Relaxed structures: F-43m CdTe(110) on Pnma Ca3AsN(001)

2 cells of CdTe(110) on 1 of Ca3AsN(001), with [001] along [100]; the film is strained by +2.9% and +2.5% in the plane and −2.3% along its normal. The learned potential PET-MAD placed the film on the substrate, for up to three pairs of terminations. DFT then relaxed up to 6 Å on each side of the interface, with the rest of the substrate held and the rest of the film rigid, and the same atoms of each slab alone.

The interface (14 As, 42 Ca, 20 Cd, 14 N and 20 Te atoms), relaxed in r2SCAN+rVV10:
110
Lattice="6.6902 0 0 0 9.4959 0 0 0 57.6" pbc="T T F"
Ca 5.352 0.02 6.82
Ca 5.351 4.737 6.817
Ca 3.136 7.123 7.918
Ca 3.171 2.375 8.049
N 3.469 4.758 7.983
N 3.468 9.485 7.984
As 6.565 2.381 8.116
As 6.498 7.124 8.161
Ca 1.4 4.808 9.322
Ca 1.4 9.437 9.323
Ca 4.75 4.848 9.943
Ca 4.748 9.39 9.944
Ca 6.66 2.374 11.15
N 0.011 0.014 11.315
As 3.395 2.374 11.336
N 0.011 4.734 11.316
As 3.225 7.122 11.303
Ca 0.06 7.122 11.452
Ca 1.872 0.17 12.763
Ca 1.872 4.578 12.763
Ca 5.217 0.17 13.162
Ca 5.217 4.578 13.162
Ca 3.374 7.122 14.404
N 3.345 0 14.637
As 0.086 2.374 14.631
N 3.345 4.748 14.637
As 6.604 7.122 14.644
Ca 3.316 2.374 14.871
Ca 1.473 4.918 16.113
Ca 1.473 9.326 16.113
Ca 4.818 4.918 16.512
Ca 4.818 9.326 16.512
Ca 6.661 2.374 17.753
N 0 0 17.987
As 3.431 2.374 17.994
N 0 4.748 17.987
As 3.259 7.122 17.981
Ca 0.029 7.122 18.221
Ca 1.872 0.17 19.462
Ca 1.872 4.578 19.462
Ca 5.217 0.17 19.861
Ca 5.217 4.578 19.861
Ca 3.374 7.122 21.103
N 3.345 0 21.337
As 0.086 2.374 21.33
N 3.345 4.748 21.337
As 6.604 7.122 21.343
Ca 3.316 2.374 21.57
Ca 1.473 4.918 22.812
Ca 1.473 9.326 22.812
Ca 4.818 4.918 23.211
Ca 4.818 9.326 23.211
Ca 6.621 2.375 24.521
As 3.419 2.375 24.677
N 0.006 4.765 24.675
As 3.26 7.122 24.672
N 0.006 9.48 24.675
Ca 0.052 7.123 24.845
Ca 1.886 0.145 26.111
Ca 1.886 4.605 26.112
Ca 5.298 0.037 26.598
Ca 5.297 4.714 26.598
As 0.103 2.376 27.804
Ca 3.327 7.124 27.841
As 6.641 7.123 27.947
N 3.305 0.011 28
Ca 3.505 2.376 27.973
N 3.306 4.741 28
Ca 1.385 0.043 29.472
Ca 1.386 4.709 29.472
Cd 4.574 4.863 29.849
Cd 4.572 9.386 29.85
Te 3.099 2.377 30.993
Te 3.015 7.125 30.959
Te 6.03 0.007 32.417
Te 6.029 4.752 32.417
Cd 0.88 2.38 32.7
Cd 0.843 7.128 32.741
Cd 4.328 0.006 34.874
Te 2.716 2.38 34.873
Cd 4.328 4.754 34.874
Te 2.716 7.128 34.873
Te 6.061 0.006 37.128
Cd 0.983 2.38 37.13
Te 6.061 4.754 37.128
Cd 0.983 7.128 37.13
Cd 4.328 0.006 39.385
Te 2.716 2.38 39.384
Cd 4.328 4.754 39.385
Te 2.716 7.128 39.384
Te 6.061 0.006 41.639
Cd 0.983 2.38 41.641
Te 6.061 4.754 41.639
Cd 0.983 7.128 41.641
Cd 4.328 0.006 43.896
Te 2.716 2.38 43.895
Cd 4.328 4.754 43.896
Te 2.716 7.128 43.895
Te 6.061 0.006 46.15
Cd 0.983 2.38 46.151
Te 6.061 4.754 46.15
Cd 0.983 7.128 46.151
Te 2.757 2.392 48.382
Te 2.757 7.14 48.382
Cd 4.364 0.02 48.476
Cd 4.364 4.768 48.476
Cd 0.498 2.397 50.033
Cd 0.498 7.145 50.033
Te 5.931 0.021 50.808
Te 5.931 4.769 50.808

The strained slab of F-43m CdTe(110) alone (20 Cd and 20 Te atoms), relaxed in r2SCAN+rVV10:
40
Lattice="6.6902 0 0 0 9.4959 0 0 0 33.6" pbc="T T F"
Te 2.602 2.386 6.506
Te 2.601 7.134 6.505
Cd 3.864 0.013 7.274
Cd 3.864 4.762 7.274
Cd 1.034 2.382 8.837
Cd 1.034 7.131 8.837
Te 6.111 0.008 8.933
Te 6.113 4.756 8.933
Te 2.728 2.372 11.159
Cd 4.34 4.746 11.161
Te 2.728 7.12 11.159
Cd 4.34 9.494 11.161
Cd 0.995 2.372 13.416
Te 6.074 4.746 13.415
Cd 0.995 7.12 13.416
Te 6.074 9.494 13.415
Te 2.728 2.372 15.67
Cd 4.34 4.746 15.672
Te 2.728 7.12 15.67
Cd 4.34 9.494 15.672
Cd 0.995 2.372 17.927
Te 6.074 4.746 17.926
Cd 0.995 7.12 17.927
Te 6.074 9.494 17.926
Te 2.728 2.372 20.181
Cd 4.34 4.746 20.183
Te 2.728 7.12 20.181
Cd 4.34 9.494 20.183
Cd 0.995 2.372 22.438
Te 6.074 4.746 22.437
Cd 0.995 7.12 22.438
Te 6.074 9.494 22.437
Te 2.769 2.384 24.669
Te 2.769 7.132 24.669
Cd 4.377 0.012 24.762
Cd 4.377 4.76 24.762
Cd 0.51 2.389 26.32
Cd 0.51 7.137 26.32
Te 5.943 0.013 27.095
Te 5.943 4.761 27.095

The interface (14 As, 42 Ca, 20 Cd, 14 N and 20 Te atoms), relaxed in r2SCAN+rVV10:
110
Lattice="6.6902 0 0 0 9.4959 0 0 0 57.6" pbc="T T F"
Ca 1.103 4.737 6.691
Ca 5.495 0.031 6.769
N 3.012 4.757 7.832
Ca 3.396 7.095 7.807
N 3.589 9.481 7.905
Ca 3.325 2.394 7.95
As 6.66 2.392 8.082
As 6.621 7.099 8.114
Ca 1.516 9.416 9.283
Ca 5.029 4.783 9.51
Ca 1.702 4.892 9.704
Ca 4.812 9.408 9.884
Ca 6.671 2.369 11.099
As 3.408 2.396 11.243
As 3.308 7.096 11.243
N 0.033 0.012 11.286
N 6.681 4.734 11.302
Ca 6.665 7.127 11.419
Ca 1.872 0.17 12.73
Ca 1.872 4.578 12.73
Ca 5.217 0.17 13.13
Ca 5.217 4.578 13.13
Ca 3.374 7.122 14.371
N 3.345 0 14.605
As 0.086 2.374 14.598
N 3.345 4.748 14.605
As 6.604 7.122 14.611
Ca 3.316 2.374 14.838
Ca 1.473 4.918 16.08
Ca 1.473 9.326 16.08
Ca 4.818 4.918 16.479
Ca 4.818 9.326 16.479
Ca 6.661 2.374 17.721
As 3.259 7.122 17.948
N 0 0 17.954
As 3.431 2.374 17.961
N 0 4.748 17.954
Ca 0.029 7.122 18.188
Ca 1.872 0.17 19.43
Ca 1.872 4.578 19.43
Ca 5.217 0.17 19.829
Ca 5.217 4.578 19.829
Ca 3.374 7.122 21.07
N 3.345 0 21.304
As 0.086 2.374 21.298
N 3.345 4.748 21.304
As 6.604 7.122 21.311
Ca 3.316 2.374 21.538
Ca 1.473 4.918 22.779
Ca 1.473 9.326 22.779
Ca 4.818 4.918 23.178
Ca 4.818 9.326 23.178
Ca 6.664 2.368 24.481
N 0.011 4.757 24.617
As 3.263 7.123 24.614
As 3.421 2.355 24.651
N 0.008 9.483 24.686
Ca 0.008 7.121 24.818
Ca 1.916 4.66 26.023
Ca 1.911 0.069 26.095
Ca 5.287 4.642 26.518
Ca 5.303 0.115 26.644
Ca 3.383 7.117 27.84
As 0.107 2.445 27.875
N 3.43 4.738 27.919
As 6.682 7.061 27.899
Ca 3.27 2.379 27.972
N 3.311 9.491 28.01
Cd 1.455 4.858 29.052
Ca 1.355 9.461 29.537
Ca 4.792 4.739 29.876
Cd 4.451 9.452 29.999
Te 2.99 7.022 30.923
Te 3.076 2.376 30.997
Te 6.135 9.45 32.48
Te 6.186 4.713 32.726
Cd 0.991 2.343 32.903
Cd 0.986 7.08 32.925
Te 2.879 2.336 35.02
Cd 4.49 4.71 35.021
Te 2.879 7.083 35.02
Cd 4.49 9.458 35.021
Cd 1.145 2.336 37.276
Te 6.224 4.71 37.275
Cd 1.145 7.084 37.276
Te 6.224 9.457 37.275
Te 2.879 2.336 39.53
Cd 4.49 4.71 39.532
Te 2.879 7.083 39.53
Cd 4.49 9.458 39.532
Cd 1.145 2.336 41.787
Te 6.224 4.71 41.786
Cd 1.145 7.084 41.787
Te 6.224 9.457 41.786
Te 2.879 2.336 44.041
Cd 4.49 4.71 44.043
Te 2.879 7.083 44.041
Cd 4.49 9.458 44.043
Cd 1.145 2.336 46.298
Te 6.224 4.71 46.297
Cd 1.145 7.084 46.298
Te 6.224 9.457 46.297
Te 2.919 2.348 48.529
Te 2.919 7.096 48.529
Cd 4.527 4.723 48.622
Cd 4.527 9.471 48.622
Cd 0.66 2.353 50.18
Cd 0.66 7.101 50.18
Te 6.093 4.725 50.955
Te 6.093 9.473 50.955
